Relaxed crystal structures

Ir3O8 (R-3), relaxed in r2SCAN:
{"group": "R-3", "cell": {"a": 7.066, "c": 8.135}, "sites": [["Ir", "9e", 0.5, 0, 0], ["O", "6c", 0, 0, 0.3416], ["O", "18f", 0.2866, 0.0152, 0.8705]]}

Ir3O8 (P21/c), relaxed in r2SCAN:
{"group": "P2_1/c", "cell": {"a": 10.297, "b": 4.632, "c": 5.356, "beta": 110.53}, "sites": [["Ir", "2a", 0, 0, 0], ["Ir", "4e", 0.2657, 0.0154, 0.8379], ["O", "4e", 0.0713, 0.3353, 0.2301], ["O", "4e", 0.1911, 0.8288, 0.098], ["O", "4e", 0.3254, 0.3306, 0.0691], ["O", "4e", 0.4573, 0.8876, 0.9956]]}

Ir3O7 (P-1), relaxed in r2SCAN:
{"group": "P-1", "cell": {"a": 3.144, "b": 6.344, "c": 11.002, "alpha": 85.81, "beta": 85.93, "gamma": 89.84}, "sites": [["Ir", "1a", 0, 0, 0], ["Ir", "1e", 0.5, 0.5, 0], ["Ir", "2i", 0.9335, 0.4666, 0.2933], ["Ir", "2i", 0.4271, 0.9661, 0.2908], ["O", "2i", 0.4992, 0.1925, -0.0014], ["O", "2i", 0.9727, 0.4838, 0.1119], ["O", "2i", 0.9555, 0.9831, 0.1777], ["O", "2i", 0.4357, 0.6589, 0.2867], ["O", "2i", 0.4287, 0.2738, 0.293], ["O", "2i", 0.899, 0.9432, 0.3957], ["O", "2i", 0.8697, 0.4403, 0.4703]]}

Ir3O7 (P21/c), relaxed in r2SCAN:
{"group": "P2_1/c", "cell": {"a": 17.763, "b": 4.572, "c": 5.42, "beta": 102}, "sites": [["Ir", "4e", 0.0739, 0.0005, 0.8808], ["Ir", "4e", 0.2215, -0.0016, 0.6419], ["Ir", "4e", 0.37, 0.016, 0.4076], ["O", "4e", 0.0295, 0.8162, 0.1522], ["O", "4e", 0.1178, 0.3186, 0.1076], ["O", "4e", 0.1777, 0.8192, 0.9157], ["O", "4e", 0.2626, 0.3289, 0.859], ["O", "4e", 0.327, 0.8219, 0.6814], ["O", "4e", 0.4041, 0.3261, 0.6274], ["O", "4e", 0.4765, 0.885, 0.5058]]}

Ir3O7 (C2/c), relaxed in r2SCAN:
{"group": "C2/c", "cell": {"a": 17.212, "b": 4.64, "c": 5.321, "beta": 95.25}, "sites": [["Ir", "4d", 0.25, 0.25, 0.5], ["Ir", "8f", 0.0987, 0.2601, 0.7918], ["O", "4e", 0, 0.9342, 0.25], ["O", "8f", 0.0632, 0.4323, 0.0841], ["O", "8f", 0.1439, 0.0707, 0.502], ["O", "8f", 0.2076, 0.424, 0.7998]]}

Ir3O7 (P42/mnm), relaxed in r2SCAN:
{"group": "P4_2/mnm", "cell": {"a": 4.493, "c": 21.778}, "sites": [["Ir", "4e", 0, 0, 0.1401], ["Ir", "4e", 0, 0, 0.2855], ["Ir", "4e", 0, 0, 0.4311], ["O", "4f", 0.3119, 0.3119, 0], ["O", "8j", 0.3081, 0.3081, 0.1429], ["O", "8j", 0.3078, 0.3078, 0.2869], ["O", "8j", 0.2911, 0.2911, 0.4235]]}

Ir3O7 (P21/c), relaxed in r2SCAN:
{"group": "P2_1/c", "cell": {"a": 7.638, "b": 4.516, "c": 13.816, "beta": 112.87}, "sites": [["Ir", "4e", 0.4177, 0.0062, 0.1389], ["Ir", "4e", 0.8561, 0.0194, 0.2877], ["Ir", "4e", 0.2803, 0.0148, 0.4293], ["O", "4e", 0.9564, 0.3248, 0.0924], ["O", "4e", 0.387, 0.3158, 0.2317], ["O", "4e", 0.8101, 0.3157, 0.3669], ["O", "4e", 0.2473, 0.3088, 0.5142], ["O", "4e", 0.664, 0.2986, 0.6555], ["O", "4e", 0.0982, 0.2873, 0.8017], ["O", "4e", 0.5341, 0.3087, 0.9468]]}
